Relaxed point defects in Rb2Zn6O7 (Pnnm)

Each is one defect in a periodic cell, named by the atoms that it adds and removes. Nearby atoms may have rearranged, and its site needn't be the most stable one. Unless it was free, the lattice is the bulk crystal's, which may come from another functional.

Li in place of one Zn atom (LiO42Rb12Zn35, charge +1), loosely relaxed in r2SCAN+rVV10:
90
Lattice="0 0 10.0768 10.8152 0 0 0 10.9344 0" pbc="T T T"
O 7.553 0.07 0
Li 1.523 1.822 0
Zn 6.468 1.806 0
O 7.485 3.449 0
O 0.11 3.519 0
Rb 3.984 3.769 0
Zn 9.333 4.622 0
Zn 1.593 6.268 0
Rb 6.799 7.167 0
O 10.746 7.196 0
O 3.311 7.454 0
Zn 4.288 9.148 0
Zn 8.856 9.506 0.001
O 3.232 10.895 0.001
Zn 3.69 0.892 1.74
O 5.537 1.471 1.681
Rb 9.339 1.73 1.668
Zn 1.064 3.791 1.734
Zn 6.933 4.39 1.695
O 2.131 5.43 1.691
O 5.412 5.464 1.678
O 8.718 5.468 1.663
Zn 3.927 6.598 1.708
Zn 9.799 7.118 1.699
O 8.793 8.832 1.722
O 5.286 9.124 1.662
Zn 6.623 10.474 1.71
O 2.207 2.189 1.793
Rb 1.417 9.057 1.777
O 10.768 0.022 3.232
Zn 1.424 1.178 3.304
Rb 6.872 7.255 3.333
Zn 9.264 9.839 3.34
O 7.51 0.082 3.373
Zn 6.447 1.766 3.432
O 7.483 3.436 3.359
O 0.022 3.614 3.369
Rb 3.991 3.777 3.388
Zn 9.261 4.676 3.388
Zn 1.591 6.251 3.407
O 10.746 7.179 3.39
O 3.302 7.488 3.373
Zn 4.314 9.214 3.371
O 3.215 10.837 3.366
Zn 3.734 0.81 5.038
Rb 9.375 1.711 5.038
O 5.375 1.813 5.039
O 2.022 1.982 5.039
Zn 1.054 3.714 5.039
Zn 6.901 4.382 5.039
O 2.163 5.341 5.038
O 5.442 5.526 5.037
O 8.657 5.54 5.039
Zn 3.964 6.646 5.038
Zn 9.728 7.208 5.038
O 8.724 8.94 5.038
O 5.335 9.102 5.039
Rb 1.365 9.264 5.034
Zn 6.951 10.114 5.039
Zn 6.446 1.766 6.646
O 7.51 0.082 6.704
O 7.482 3.436 6.718
O 0.022 3.615 6.708
Rb 3.991 3.777 6.688
Zn 9.261 4.677 6.689
Zn 1.59 6.251 6.67
O 10.745 7.18 6.687
Rb 6.87 7.254 6.743
O 3.301 7.488 6.703
Zn 4.313 9.214 6.706
Zn 9.264 9.839 6.735
O 3.214 10.836 6.711
O 10.768 0.02 6.847
Zn 1.425 1.177 6.775
Zn 3.689 0.891 8.337
O 2.207 2.19 8.284
Zn 1.064 3.791 8.343
Rb 1.419 9.054 8.302
O 5.536 1.472 8.397
Rb 9.337 1.733 8.411
Zn 6.932 4.39 8.383
O 2.131 5.431 8.385
O 5.411 5.464 8.398
O 8.717 5.468 8.415
Zn 3.926 6.599 8.369
Zn 9.799 7.118 8.379
O 8.792 8.832 8.354
O 5.286 9.124 8.415
Zn 6.624 10.472 8.368
O 1.718 0.002 10.075

Li in place of one Zn atom (LiO42Rb12Zn35, atomic moments summing to 0.9 μB), loosely relaxed in r2SCAN+rVV10:
90
Lattice="0 0 10.0768 10.8152 0 0 0 10.9344 0" pbc="T T T"
O 7.526 0.065 0
Zn 6.425 1.712 0
O 7.493 3.436 0
O 0.044 3.708 0
Rb 3.922 3.741 0
Zn 9.23 4.685 0
Zn 1.568 6.267 0
Rb 6.864 7.168 0
O 10.771 7.31 0
O 3.325 7.492 0
Zn 4.393 9.22 0
Zn 9.346 9.774 0
O 3.311 10.835 0
O 0 10.923 -0.001
Zn 3.76 0.853 1.646
O 5.436 1.822 1.678
Rb 9.36 1.755 1.669
O 2.089 2.036 1.714
Zn 1.064 3.717 1.667
Zn 6.87 4.304 1.679
O 2.119 5.407 1.682
O 5.401 5.457 1.681
O 8.679 5.547 1.686
Zn 3.932 6.617 1.678
Zn 9.786 7.188 1.681
O 8.734 8.91 1.677
O 5.39 9.056 1.683
Rb 1.51 9.22 1.673
Zn 6.977 10.121 1.677
Zn 1.475 1.167 3.342
Zn 6.43 1.71 3.348
Zn 4.382 9.22 3.35
O 10.813 10.933 3.343
O 7.535 0.063 3.356
O 7.491 3.433 3.359
O 0.041 3.65 3.354
Rb 3.941 3.749 3.365
Zn 9.235 4.659 3.355
Zn 1.574 6.279 3.355
Rb 6.865 7.173 3.361
O 10.774 7.314 3.36
O 3.323 7.496 3.361
Zn 9.337 9.779 3.359
O 3.299 10.864 3.357
Zn 3.825 0.806 5.038
Rb 9.334 1.734 5.038
O 5.456 1.82 5.038
O 2.068 2.017 5.038
Zn 1.029 3.745 5.038
Zn 6.874 4.308 5.038
O 2.112 5.405 5.038
O 5.408 5.466 5.038
O 8.691 5.535 5.039
Zn 3.931 6.616 5.038
Zn 9.782 7.184 5.038
O 8.734 8.909 5.039
O 5.371 9.095 5.038
Rb 1.487 9.209 5.038
Zn 6.98 10.126 5.039
O 7.535 0.063 6.721
Zn 1.475 1.167 6.734
Zn 6.43 1.71 6.728
O 7.492 3.433 6.718
O 0.041 3.651 6.722
Rb 3.941 3.748 6.711
Zn 9.235 4.659 6.723
Zn 1.574 6.278 6.721
Rb 6.865 7.173 6.716
O 10.774 7.314 6.716
O 3.323 7.496 6.716
Zn 4.382 9.22 6.727
Zn 9.337 9.779 6.718
O 3.299 10.863 6.719
O 10.813 10.933 6.734
Zn 3.76 0.853 8.43
O 5.437 1.822 8.399
Rb 9.36 1.756 8.408
O 2.09 2.036 8.361
Zn 1.065 3.717 8.409
Zn 6.869 4.304 8.398
O 2.119 5.408 8.394
O 5.4 5.458 8.395
O 8.679 5.547 8.392
Zn 3.931 6.617 8.399
Zn 9.786 7.188 8.396
O 8.735 8.91 8.4
O 5.391 9.056 8.393
Rb 1.511 9.22 8.403
Zn 6.978 10.121 8.401
Li 1.525 1.13 10.075

Li in place of one Zn atom (LiO84Rb24Zn71, charge -1), relaxed in r2SCAN+rVV10:
180
Lattice="10.8152 0 10.0768 -10.8152 0 10.0768 0 -10.9344 10.0768" pbc="T T T"
Zn -1.469 -1.147 3.342
O 3.303 -0.063 3.361
Zn -1.042 -3.741 5.037
O -2.093 -2.028 5.035
Rb 1.47 -1.717 5.04
Zn -3.831 -0.814 5.034
Zn 1.573 -4.656 6.718
O -0.048 -3.633 6.717
O 3.318 -3.437 6.718
Zn 4.366 -1.72 6.714
Zn -1.472 -1.144 6.711
O 3.296 -0.06 6.72
Zn 1.074 -7.224 8.412
O 2.121 -5.522 8.394
O -2.131 -5.387 8.393
Zn 3.929 -4.326 8.401
Zn -1.042 -3.738 8.396
O -2.089 -2.022 8.395
O -5.431 -1.876 8.394
O 5.358 -1.825 8.397
Rb 1.464 -1.72 8.398
Zn -3.84 -0.817 8.396
Zn 6.99 -0.817 8.404
O -3.31 -7.49 10.077
O 0.058 -7.216 10.077
Zn -1.579 -6.261 10.077
Zn 1.559 -4.668 10.077
Rb -3.945 -3.754 10.077
Rb 6.868 -3.75 10.077
O -0.051 -3.623 10.077
O 3.309 -3.433 10.077
Zn -6.435 -1.708 10.077
Zn 4.365 -1.721 10.077
Zn -1.473 -1.143 10.077
Zn 9.381 -1.133 10.077
O -7.495 -0.088 10.077
O 3.293 -0.059 10.077
O -10.803 0 10.077
Rb -1.397 -9.227 11.73
Zn 1.074 -7.224 11.742
Rb -9.354 -1.659 11.731
Zn 6.99 -0.817 11.75
O 2.113 -8.886 11.798
Zn -3.933 -6.615 11.758
O -5.408 -5.472 11.758
O 2.121 -5.521 11.76
O 5.409 -5.466 11.754
O -2.131 -5.387 11.761
Zn -6.872 -4.311 11.757
Zn 3.929 -4.326 11.752
Zn -1.042 -3.738 11.757
O -2.089 -2.022 11.759
O 8.705 -2.041 11.757
O -5.431 -1.876 11.76
O 5.358 -1.825 11.757
Rb 1.464 -1.72 11.756
Zn -3.84 -0.817 11.757
O -3.288 -10.87 13.432
Zn 1.47 -9.768 13.415
Zn -4.355 -9.211 13.426
O -3.31 -7.495 13.435
O 0.055 -7.276 13.436
Rb -6.867 -7.184 13.436
Rb 3.95 -7.183 13.442
Zn -1.571 -6.281 13.427
Zn 1.573 -4.656 13.436
Zn -9.234 -4.635 13.428
Rb -3.946 -3.75 13.439
Rb 6.865 -3.752 13.436
O -0.048 -3.633 13.437
O 10.767 -3.632 13.436
O -7.495 -3.434 13.436
O 3.318 -3.437 13.436
Zn -6.445 -1.71 13.423
Zn 4.367 -1.72 13.439
Zn -1.472 -1.144 13.443
O 3.295 -0.06 13.434
O 0.001 -10.932 13.491
Zn 3.829 -10.117 15.106
Rb -1.464 -9.209 15.12
O -5.354 -9.107 15.107
O 5.461 -9.107 15.124
O 2.092 -8.902 15.13
Zn 1.045 -7.189 15.114
Zn -3.935 -6.616 15.115
Zn 6.881 -6.616 15.117
O -8.698 -5.523 15.108
O -5.404 -5.465 15.111
O 2.117 -5.523 15.123
O 5.411 -5.465 15.119
O -2.116 -5.403 15.114
O 8.699 -5.403 15.116
Zn -6.879 -4.318 15.115
Zn 3.937 -4.318 15.116
Zn -1.042 -3.741 15.116
O -2.093 -2.028 15.119
O -5.452 -1.833 15.114
O 5.363 -1.832 15.116
Rb 1.47 -1.717 15.113
Zn -3.832 -0.814 15.12
O -3.291 -10.873 16.793
O 0.001 -10.932 16.814
Zn 1.474 -9.787 16.794
Zn -4.377 -9.219 16.798
Zn 6.46 -9.211 16.804
O -3.317 -7.499 16.795
O 7.505 -7.495 16.796
O -10.76 -7.276 16.795
O 0.048 -7.293 16.797
Rb -6.865 -7.183 16.788
Rb 3.948 -7.184 16.795
Zn -1.578 -6.283 16.794
Zn 9.244 -6.281 16.803
Zn 1.581 -4.635 16.802
Rb -3.95 -3.752 16.795
Rb 6.869 -3.75 16.792
O -0.048 -3.632 16.795
O 3.32 -3.434 16.794
Zn 4.37 -1.71 16.808
Zn -1.469 -1.147 16.811
O 3.303 -0.063 16.794
O -8.703 -8.886 18.433
Zn -7.051 -10.077 18.508
Zn 3.838 -10.117 18.474
Rb -1.466 -9.215 18.475
Rb 9.418 -9.226 18.501
O -5.365 -9.113 18.472
O 5.455 -9.094 18.477
O 2.096 -8.903 18.477
Zn 1.045 -7.187 18.475
Zn -3.94 -6.621 18.478
Zn 6.883 -6.615 18.474
O -5.406 -5.466 18.476
O 2.122 -5.53 18.475
O 5.407 -5.472 18.472
O -2.117 -5.404 18.474
Zn 3.943 -4.311 18.473
Zn -1.04 -3.737 18.476
O -2.11 -2.042 18.474
Rb 1.462 -1.659 18.5
O -3.291 -10.874 20.154
O 0.001 -10.931 20.154
O 7.509 -10.868 20.154
Li -9.309 -9.823 20.153
Zn 1.474 -9.786 20.154
Zn -4.383 -9.221 20.154
Zn 6.462 -9.207 20.154
O -3.312 -7.503 20.154
O 0.048 -7.299 20.154
Rb -6.884 -7.194 20.154
Rb 3.949 -7.181 20.154
Zn -1.575 -6.281 20.154
Zn 1.59 -4.638 20.154
O -0.048 -3.658 20.154
O 3.326 -3.44 20.154
Zn -7.051 -10.077 21.799
Zn 3.838 -10.117 21.834
Rb -1.466 -9.216 21.833
O -5.365 -9.113 21.835
O 5.455 -9.094 21.831
O 2.096 -8.903 21.831
Zn 1.045 -7.187 21.833
Zn -3.94 -6.621 21.83
O 2.122 -5.53 21.833
O -2.117 -5.404 21.834
Zn -1.04 -3.736 21.832
O -3.291 -10.873 23.514
O 0.001 -10.933 23.494
Zn 1.474 -9.787 23.514
Zn -4.377 -9.219 23.51
O -3.317 -7.499 23.513
O 0.048 -7.293 23.51
Zn -1.578 -6.283 23.513
Zn 3.829 -10.117 25.202
Rb -1.464 -9.209 25.188
O 2.093 -8.902 25.178
Zn 1.045 -7.189 25.194
O 0.001 -10.932 26.817
O -3.288 -10.87 26.876
Zn 1.47 -9.769 26.893
